Relaxed structures: Pnma SnS(100) on Pa-3 PtAs2(110)

6 cells of SnS(100) on 2 of PtAs2(110), with [001] along [1-10]; the film is strained by +0.9% and −4.2% in the plane and +1.6% along its normal. The learned potential PET-MAD placed the film on the substrate, for up to three pairs of terminations. DFT then relaxed up to 6 Å on each side of the interface, with the rest of the substrate held and the rest of the film rigid, and the same atoms of each slab alone.

The interface (88 As, 44 Pt, 48 S and 48 Sn atoms), relaxed in r2SCAN+rVV10:
228
Lattice="0 8.4793 0 -11.9915 0 0 0 0 57.6" pbc="T T F"
As -8.218 0.871 6.511
As -2.222 0.871 6.511
As -9.724 5.168 7.325
As -3.728 5.168 7.325
Pt -6.136 0.208 7.607
Pt -0.14 0.208 7.607
As -8.205 3.196 7.555
As -2.21 3.196 7.555
Pt -11.934 4.231 7.638
Pt -5.939 4.231 7.638
As -9.73 0.057 8.317
As -3.734 0.057 8.317
As -6.717 6.431 8.427
As -0.721 6.431 8.427
Pt -8.994 6.35 9.475
Pt -2.998 6.35 9.475
As -11.252 3.08 9.607
As -5.256 3.08 9.607
As -6.723 1.182 9.703
As -0.727 1.182 9.703
Pt -9.004 2.118 9.687
Pt -3.008 2.118 9.687
As -11.316 6.37 10.468
As -5.321 6.37 10.468
As -8.309 4.28 10.719
As -2.314 4.28 10.719
As -9.693 0.934 11.735
As -3.698 0.934 11.735
Pt -5.999 4.26 11.687
Pt -0.003 4.26 11.687
As -8.305 7.456 11.67
As -2.309 7.456 11.67
Pt -5.996 8.452 11.719
Pt -0.001 8.452 11.719
As -9.691 4.24 12.688
As -3.695 4.24 12.688
As -6.693 2.12 12.836
As -0.697 2.12 12.836
Pt -8.994 2.12 13.822
Pt -2.998 2.12 13.822
As -6.693 5.373 13.822
As -0.697 5.373 13.822
Pt -8.994 6.359 13.822
Pt -2.998 6.359 13.822
As -11.294 7.346 13.822
As -5.299 7.346 13.822
As -11.294 2.12 14.808
As -5.299 2.12 14.808
As -8.296 0 14.956
As -2.301 0 14.956
Pt -5.996 0 15.941
Pt 0 0 15.941
As -8.296 3.254 15.941
As -2.301 3.254 15.941
Pt -5.996 4.24 15.941
Pt 0 4.24 15.941
As -9.691 5.226 15.941
As -3.695 5.226 15.941
As -9.691 0 16.928
As -3.695 0 16.928
As -6.693 6.359 17.075
As -0.697 6.359 17.075
As -6.693 1.134 18.061
As -0.697 1.134 18.061
Pt -8.994 2.12 18.061
Pt -2.998 2.12 18.061
As -11.294 3.106 18.061
As -5.299 3.106 18.061
Pt -8.994 6.359 18.061
Pt -2.998 6.359 18.061
As -11.294 6.359 19.047
As -5.299 6.359 19.047
As -8.296 4.24 19.195
As -2.301 4.24 19.195
Pt -5.996 0 20.181
Pt 0 0 20.181
As -9.691 0.986 20.181
As -3.695 0.986 20.181
Pt -5.996 4.24 20.181
Pt 0 4.24 20.181
As -8.296 7.493 20.181
As -2.301 7.493 20.181
As -9.691 4.24 21.167
As -3.695 4.24 21.167
As -6.693 2.12 21.315
As -0.697 2.12 21.315
Pt -8.994 2.12 22.301
Pt -2.998 2.12 22.301
As -6.693 5.373 22.301
As -0.697 5.373 22.301
Pt -8.994 6.359 22.301
Pt -2.998 6.359 22.301
As -11.294 7.346 22.301
As -5.299 7.346 22.301
As -11.294 2.12 23.287
As -5.299 2.12 23.287
As -8.296 0 23.435
As -2.301 0 23.435
Pt -5.991 0 24.427
As -8.304 3.25 24.406
As -2.308 3.264 24.415
Pt -6.01 4.239 24.412
Pt -0.004 4.246 24.414
As -9.693 5.213 24.414
As -3.702 5.219 24.407
Pt -0.001 8.477 24.428
As -9.69 8.459 25.392
As -3.693 8.475 25.399
As -6.691 6.342 25.547
As -0.677 6.351 25.582
Pt -8.999 2.106 26.514
Pt -3.047 2.135 26.533
As -11.317 3.107 26.529
Pt -8.988 6.33 26.525
Pt -2.991 6.334 26.517
As -6.699 1.123 26.577
As -0.745 1.168 26.553
As -5.338 3.12 26.566
As -5.266 6.3 27.493
As -11.245 6.38 27.58
As -8.304 4.18 27.702
As -2.318 4.255 27.738
Pt -11.973 0.026 28.517
As -9.715 0.939 28.544
As -3.673 0.964 28.625
Pt -0.005 4.214 28.599
As -8.293 7.505 28.626
As -2.232 7.517 28.585
Pt -5.966 8.361 28.605
Pt -6.034 4.246 28.719
As -9.801 4.323 29.59
As -3.807 3.992 29.747
Sn -6.061 1.954 30.215
Sn -1.813 2.379 30.883
Sn -9.775 2.091 30.998
S -0.424 4.95 31.008
S -7.076 5.176 30.959
Sn -9.347 6.572 30.973
Sn -5.606 7.264 31.061
S -11.716 0.504 31.285
Sn -1.791 7.107 31.291
S -3.818 5.512 31.515
S -3.975 0.936 31.677
S -7.789 0.836 31.798
S -9.826 3.089 33.39
S -1.894 2.947 33.576
Sn -11.882 4.679 33.678
Sn -7.612 4.728 33.703
S -5.837 7.295 33.66
S -5.748 3.038 33.776
S -1.819 7.322 34.001
S -9.809 7.274 34.102
Sn -11.749 0.448 34.175
Sn -3.838 0.574 34.252
Sn -3.824 4.604 34.258
Sn -7.863 0.447 34.415
Sn -9.806 1.566 36.849
Sn -5.809 1.566 36.849
Sn -1.812 1.566 36.849
Sn -9.806 5.806 36.849
Sn -5.809 5.806 36.849
Sn -1.812 5.806 36.849
S -11.804 3.294 37.202
S -7.807 3.294 37.202
S -3.81 3.294 37.202
S -11.804 7.534 37.202
S -7.807 7.534 37.202
S -3.81 7.534 37.202
S -9.809 1.174 39.445
S -5.812 1.174 39.445
S -1.815 1.174 39.445
S -9.809 5.413 39.445
S -5.812 5.413 39.445
S -1.815 5.413 39.445
Sn -11.808 3.686 39.797
Sn -7.811 3.686 39.797
Sn -3.814 3.686 39.797
Sn -11.808 7.925 39.797
Sn -7.811 7.925 39.797
Sn -3.814 7.925 39.797
Sn -9.807 2.732 42.521
Sn -5.81 2.732 42.521
Sn -1.813 2.732 42.521
Sn -9.807 6.971 42.521
Sn -5.81 6.971 42.521
Sn -1.813 6.971 42.521
S -11.805 1.004 42.871
S -7.808 1.004 42.871
S -3.81 1.004 42.871
S -11.805 5.244 42.871
S -7.808 5.244 42.871
S -3.81 5.244 42.871
S -9.808 3.123 45.115
S -5.811 3.123 45.115
S -1.814 3.123 45.115
S -9.808 7.363 45.115
S -5.811 7.363 45.115
S -1.814 7.363 45.115
Sn -11.807 0.611 45.468
Sn -7.81 0.611 45.468
Sn -3.812 0.611 45.468
Sn -11.807 4.851 45.468
Sn -7.81 4.851 45.468
Sn -3.812 4.851 45.468
Sn -9.821 1.44 48.235
Sn -5.824 1.44 48.235
Sn -1.827 1.44 48.235
Sn -9.821 5.679 48.235
Sn -5.824 5.679 48.235
Sn -1.827 5.679 48.235
S -11.814 3.178 48.582
S -7.817 3.178 48.582
S -3.82 3.178 48.582
S -11.814 7.417 48.582
S -7.817 7.417 48.582
S -3.82 7.417 48.582
S -9.814 1.048 50.791
S -5.817 1.048 50.791
S -1.82 1.048 50.791
S -9.814 5.287 50.791
S -5.817 5.287 50.791
S -1.82 5.287 50.791
Sn -11.813 3.533 51.154
Sn -7.816 3.533 51.154
Sn -3.819 3.533 51.154
Sn -11.813 7.773 51.154
Sn -7.816 7.773 51.154
Sn -3.819 7.773 51.154

The strained slab of Pnma SnS(100) alone (48 S and 48 Sn atoms), relaxed in r2SCAN+rVV10:
96
Lattice="0 8.4793 0 -11.9915 0 0 0 0 33.6" pbc="T T F"
Sn -9.806 2.8 6.798
Sn -5.809 2.8 6.798
Sn -1.812 2.8 6.798
Sn -9.806 7.04 6.798
Sn -5.809 7.04 6.798
Sn -1.812 7.04 6.798
S -11.805 1.053 7.175
S -7.808 1.053 7.175
S -3.81 1.053 7.175
S -11.805 5.293 7.175
S -7.808 5.293 7.175
S -3.81 5.293 7.175
S -9.804 3.168 9.36
S -5.807 3.168 9.36
S -1.81 3.168 9.36
S -9.804 7.407 9.36
S -5.807 7.407 9.36
S -1.81 7.407 9.36
Sn -11.802 0.664 9.741
Sn -7.805 0.664 9.741
Sn -3.808 0.664 9.741
Sn -11.802 4.904 9.741
Sn -7.805 4.904 9.741
Sn -3.808 4.904 9.741
Sn -9.8 1.498 12.491
Sn -5.803 1.498 12.491
Sn -1.806 1.498 12.491
Sn -9.8 5.737 12.491
Sn -5.803 5.737 12.491
Sn -1.806 5.737 12.491
S -11.798 3.225 12.845
S -7.801 3.225 12.845
S -3.804 3.225 12.845
S -11.798 7.465 12.845
S -7.801 7.465 12.845
S -3.804 7.465 12.845
S -9.804 1.105 15.087
S -5.807 1.105 15.087
S -1.809 1.105 15.087
S -9.804 5.345 15.087
S -5.807 5.345 15.087
S -1.809 5.345 15.087
Sn -11.802 3.618 15.439
Sn -7.805 3.618 15.439
Sn -3.808 3.618 15.439
Sn -11.802 7.857 15.439
Sn -7.805 7.857 15.439
Sn -3.808 7.857 15.439
Sn -9.801 2.663 18.164
Sn -5.804 2.663 18.164
Sn -1.807 2.663 18.164
Sn -9.801 6.903 18.164
Sn -5.804 6.903 18.164
Sn -1.807 6.903 18.164
S -11.799 0.936 18.514
S -7.802 0.936 18.514
S -3.805 0.936 18.514
S -11.799 5.175 18.514
S -7.802 5.175 18.514
S -3.805 5.175 18.514
S -9.803 3.055 20.758
S -5.805 3.055 20.758
S -1.808 3.055 20.758
S -9.803 7.294 20.758
S -5.805 7.294 20.758
S -1.808 7.294 20.758
Sn -11.801 0.543 21.11
Sn -7.804 0.543 21.11
Sn -3.807 0.543 21.11
Sn -11.801 4.782 21.11
Sn -7.804 4.782 21.11
Sn -3.807 4.782 21.11
Sn -9.815 1.371 23.877
Sn -5.818 1.371 23.877
Sn -1.821 1.371 23.877
Sn -9.815 5.611 23.877
Sn -5.818 5.611 23.877
Sn -1.821 5.611 23.877
S -11.809 3.109 24.225
S -7.811 3.109 24.225
S -3.814 3.109 24.225
S -11.809 7.349 24.225
S -7.811 7.349 24.225
S -3.814 7.349 24.225
S -9.809 0.979 26.433
S -5.811 0.979 26.433
S -1.814 0.979 26.433
S -9.809 5.219 26.433
S -5.811 5.219 26.433
S -1.814 5.219 26.433
Sn -11.807 3.465 26.796
Sn -7.81 3.465 26.796
Sn -3.813 3.465 26.796
Sn -11.807 7.704 26.796
Sn -7.81 7.704 26.796
Sn -3.813 7.704 26.796
